Relaxed structures: amorphous SiO2/HfO2 with an oxide layer of 50% B and 50% Pb

Each slab has the added oxide between SiO2 below and HfO2 above. Learned potentials melted, quenched and relaxed it. DFT then relaxed only its middle, for up to 12 steps.

A slab (B4Hf24O106Pb4Si24), relaxed in r2SCAN:
162
Lattice="10.5 0 0 0 10.5 0 0 0 29" pbc="T T F"
O 7.371 4.934 5.207
O 4.651 5.591 5.179
O 9.384 2.866 5.449
O 2.756 3.813 5.415
O 6.246 7.569 5.394
O 1.428 1.684 5.454
O 9.777 0.232 5.719
Si 6.162 5.963 5.696
O 4.251 1.66 5.881
Si 10.389 1.69 6.023
Si 8.045 3.649 6.035
Si 3.29 5.213 5.998
O 2.093 6.323 6.01
O 6.211 10.37 6.02
Si 2.782 2.344 6.103
O 6.855 2.518 6.059
O 8.3 8.687 6.167
Si 6.706 8.83 6.34
O 0.492 8.458 6.357
Si 5.757 1.38 6.494
Si 9.676 9.382 6.602
Si 1.117 7.121 7.049
O 6.214 5.723 7.302
O 8.59 4.231 7.475
O 3.717 4.89 7.528
O 10.267 6.33 7.534
O 10.495 1.789 7.654
O 2.528 2.356 7.722
O 6.161 8.542 7.837
O 5.701 1.542 8.107
O 9.468 9.701 8.173
O 0.676 4.146 8.339
Si 9.78 4.975 8.301
Si 5.046 5.304 8.333
O 2.06 7.514 8.32
Si 1.121 2.605 8.496
Si 5.253 8.176 9.127
O 5.589 4.039 9.197
O 4.784 6.613 9.226
O 3.866 9.036 9.306
Si 5.867 2.444 9.438
Si 2.352 8.45 9.608
O 9.211 5.367 9.732
O 1.085 9.473 9.743
Si 9.971 9.711 9.707
O 1.319 2.193 10.029
O 7.376 2.45 10.112
O 6.297 8.326 10.32
O 9.646 0.627 10.421
O 4.826 1.911 10.54
O 9.038 8.628 10.525
O 7.319 0.079 10.983
Si 8.333 1.421 11.093
O 2.414 7.723 11.055
Si 7.542 8.995 11.075
O 9.492 2.802 11.272
Pb 8.052 4.617 11.272
Si 0.597 2.587 11.428
O 1.152 4.053 11.871
Si 4.426 2.335 12.04
O 3.783 3.825 12.015
O 7.347 8.287 12.54
O 3.363 1.283 12.619
O 0.986 1.493 12.572
Si 2.964 7.479 12.55
O 4.581 7.585 12.579
O 7.988 1.678 12.731
Si 2.457 4.398 12.761
O 5.718 2.425 13.012
O 2.576 5.973 12.987
B 2.136 1.069 13.187
Si 5.864 8.311 13.313
B 6.953 2.049 13.499
O 5.503 9.832 13.538
O 2.239 8.401 13.673
O 2.331 3.633 14.161
O 2.09 0.39 14.37
O 6.216 7.368 14.6
O 7.093 2.057 14.875
Si 2.103 9.38 14.99
Pb 8.491 8.011 15.133
Pb 5.213 0.396 15.393
B 2.158 3.754 15.524
Pb 4.435 6.754 15.776
O 3.468 9.114 15.892
O 0.74 9.18 15.85
B 7.026 2.855 16.013
O 0.918 3.962 16.039
O 7.21 9.555 15.996
O 7.487 4.116 16.071
O 3.288 3.66 16.293
O 6.552 2.346 17.227
O 5.216 7.777 17.601
O 9.124 8.168 17.567
O 9.059 5.534 17.814
O 2.14 0.196 17.863
O 9.128 0.177 17.891
Hf 0.327 4.423 17.88
O 2.098 5.601 17.874
O 2.063 8.184 17.935
Hf 0.383 9.388 17.882
Hf 7.465 9.444 17.943
O 5.507 5.054 18.001
O 5.551 10.395 17.977
Hf 7.486 4.135 18.148
Hf 3.594 4.209 18.18
Hf 3.777 9.253 18.17
O 9.387 3.042 18.309
O 1.684 3.173 18.744
O 4.082 2.527 19.124
Hf 5.7 1.395 19.341
Hf 5.535 6.68 19.346
Hf 9.051 6.875 19.33
O 7.235 7.918 19.329
Hf 2.231 1.404 19.415
Hf 8.999 1.454 19.421
Hf 2.008 6.872 19.452
O 7.239 2.683 19.63
O 0.22 8.09 19.551
O 3.857 7.936 19.715
O 7.388 0.137 19.816
O 0.36 0.49 19.811
O 0.302 5.497 19.812
O 7.358 5.454 19.832
O 3.853 0.131 19.88
O 3.755 5.42 19.888
O 2.085 1.357 21.523
O 5.58 1.355 21.517
O 9.089 1.358 21.515
O 2.086 6.605 21.519
O 5.583 6.606 21.519
O 9.086 6.609 21.517
O 2.084 4.083 21.713
O 5.581 4.085 21.708
O 9.082 4.087 21.71
O 2.086 9.332 21.711
O 5.582 9.334 21.715
O 9.085 9.338 21.711
Hf 0.333 5.203 22.003
Hf 3.832 5.204 22.004
Hf 7.332 5.203 22.002
Hf 0.337 10.454 22.004
Hf 3.833 10.453 22.008
Hf 7.333 10.452 22.002
Hf 2.083 2.619 23.105
Hf 5.581 2.618 23.098
Hf 9.083 2.617 23.098
Hf 2.084 7.868 23.102
Hf 5.583 7.867 23.103
Hf 9.085 7.87 23.099
O 0.334 1.329 23.474
O 3.834 1.33 23.477
O 7.334 1.328 23.468
O 0.331 3.77 23.528
O 3.833 3.771 23.53
O 7.33 3.768 23.524
O 0.334 6.58 23.471
O 3.833 6.578 23.474
O 7.335 6.579 23.471
O 0.334 9.021 23.529
O 3.832 9.02 23.535
O 7.334 9.019 23.528

A slab (B4Hf24O106Pb4Si24), relaxed in r2SCAN:
162
Lattice="10.5 0 0 0 10.5 0 0 0 29" pbc="T T F"
O 0.847 8.879 5.095
O 0.932 1.259 5.311
O 0.265 6.257 5.422
O 2.784 7.264 5.438
Si 1.23 7.497 5.866
Si 0.783 10.255 5.947
O 1.045 3.868 6.016
O 5.348 8.243 6.048
O 8.918 4.305 6.085
O 4.71 5.647 6.175
Si 10.377 4.962 6.329
Si 4.135 7.156 6.295
Si 1.398 2.364 6.44
O 9.794 10.191 6.543
O 8.168 1.87 6.666
O 2.973 2.084 6.742
O 4.761 0.127 6.832
O 6.418 3.913 6.863
Si 7.937 3.423 7.039
O 7.31 9.97 7.048
O 2.071 10.156 6.965
Si 5.804 9.42 7.116
Si 8.584 0.428 7.29
Si 3.33 0.616 7.371
Si 5.347 4.935 7.491
O 1.03 7.616 7.495
O 0.608 2.029 7.821
O 10.328 5.417 7.891
O 3.703 7.353 7.853
O 4.253 4.157 8.4
O 5.888 6.121 8.513
O 8.192 3.64 8.613
O 5.713 8.797 8.62
Si 0.256 6.779 8.66
O 9.165 0.664 8.812
Si 4.938 7.411 8.91
O 3.46 0.611 8.979
Si 10.484 1.55 9.226
O 9.553 7.339 9.561
O 1.509 6.541 9.7
O 1.059 0.64 9.973
O 2.595 2.78 9.995
Si 3.846 3.803 9.954
Si 2.593 1.16 10.22
O 10.04 2.771 10.178
Si 8.637 3.594 10.154
O 4.127 7.459 10.307
O 6.176 0.715 10.406
Pb 7.704 9.557 10.459
O 5.095 3.167 10.735
O 8.859 5.063 10.721
Si 2.782 6.591 10.695
O 3.357 5.088 10.803
Si 8.973 6.656 10.992
O 7.622 2.838 11.142
Si 6.172 2.063 11.227
O 7.657 7.419 11.376
O 3.052 0.723 11.671
O 10.151 6.688 12.132
O 2.249 7.207 12.115
O 10.244 0.433 12.451
O 7.916 10.492 12.73
O 5.968 1.754 12.851
Si 0.986 6.678 13.023
O 5.427 9.638 12.984
B 9.114 0.631 13.103
Pb 1.808 0.186 13.341
Si 6.433 0.319 13.447
O 5.369 7.319 13.41
Pb 10.152 3.672 13.626
O 1.392 5.223 13.593
B 4.839 8.581 13.605
O 8.996 1.504 14.209
O 0.704 7.712 14.259
O 5.452 4.835 14.427
O 3.774 8.747 14.449
Si 5.909 6.408 14.604
O 7.514 6.349 14.8
O 6.68 0.245 15.033
Pb 2.821 4.337 15.237
O 1.166 2.659 15.416
B 5.883 3.905 15.364
O 9.662 4.87 15.399
O 9.381 9.412 15.362
Si 0.166 8.473 15.587
Si 8.22 5.298 15.838
Hf 8.486 0.588 15.881
O 7.204 3.945 15.869
O 5.091 3.074 16.023
O 5.253 6.976 15.999
O 1.501 9.391 15.965
Hf 3.344 8.066 16.276
B 1.02 1.886 16.51
O 2.469 6.321 16.572
O 10.368 1.126 16.784
O 10.351 7.619 16.938
O 7.983 5.892 17.337
O 2.032 1.549 17.437
O 7.392 1.301 17.454
O 7.401 8.709 17.716
O 4.723 8.662 17.758
Hf 6.192 3.042 17.897
O 5.336 5.053 17.964
Hf 6.232 6.958 18.015
O 2.152 8.464 18.047
Hf 1.124 10.251 17.97
O 4.92 1.415 18.061
Hf 1.004 6.464 18.171
O 10.491 4.798 18.357
Hf 6.286 10.31 18.383
O 7.728 3.636 19.002
O 2.614 3.553 19.155
Hf 3.459 1.762 19.34
Hf 8.794 5.211 19.265
O 10.288 9.897 19.342
Hf 3.907 5.007 19.419
Hf 8.721 8.621 19.416
O 2.56 6.525 19.487
Hf 3.564 8.58 19.494
O 2.464 10.473 19.484
O 7.597 6.853 19.578
O 5.081 3.235 19.82
O 5.035 6.964 19.758
O 10.237 6.988 19.757
O 7.556 10.14 19.83
O 4.939 10.131 19.904
O 3.894 1.554 21.48
O 9.142 1.553 21.477
O 3.889 5.046 21.482
O 9.139 5.046 21.484
O 3.893 8.545 21.483
O 9.141 8.543 21.482
O 1.167 1.549 21.677
O 6.418 1.548 21.672
O 1.165 5.048 21.686
O 6.416 5.047 21.679
O 1.167 8.546 21.68
O 6.417 8.546 21.677
Hf 0.052 3.297 21.969
Hf 5.301 3.297 21.965
Hf 0.052 6.797 21.972
Hf 5.302 6.795 21.966
Hf 0.055 10.298 21.964
Hf 5.305 10.298 21.966
Hf 2.639 1.548 23.064
Hf 7.889 1.548 23.061
Hf 2.638 5.046 23.069
Hf 7.887 5.046 23.067
Hf 2.638 8.546 23.067
Hf 7.887 8.546 23.065
O 3.93 3.297 23.439
O 9.181 3.296 23.441
O 3.929 6.796 23.437
O 9.179 6.797 23.442
O 3.932 10.299 23.436
O 9.181 10.3 23.431
O 1.489 3.296 23.496
O 6.739 3.296 23.49
O 1.489 6.799 23.5
O 6.739 6.798 23.493
O 1.492 10.298 23.49
O 6.742 10.299 23.49
